Relaxed structures from a DFT study of gaseous ReCl3; name: rhenium trichloride

They can include metastable forms and fragments. An ion may have rearranged or come apart. Learned potentials proposed many of the starting structures.

The neutral form of ReCl3 (3 Cl and 1 Re atoms, quintet), relaxed in ωB97X-D3(BJ):
4
pbc="F F F"
Re 0.178 -0.076 0.01
Cl -0.864 1.135 -1.57
Cl -1.564 -0.099 1.428
Cl 2.249 -0.96 0.132

The cation of ReCl3 (3 Cl and 1 Re atoms, charge +1, quartet), relaxed in ωB97X-D3(BJ):
4
pbc="F F F"
Re 0 0 0
Cl -0.534 1.13 -1.755
Cl -1.428 -0.253 1.594
Cl 1.961 -0.877 0.161

The anion of ReCl3 (3 Cl and 1 Re atoms, charge -1, sextet), relaxed in ωB97X-D3(BJ):
4
pbc="F F F"
Re 0.175 -0.093 -0.326
Cl 2.436 0.195 0.257
Cl -0.955 0.501 1.784
Cl -1.655 -0.602 -1.715
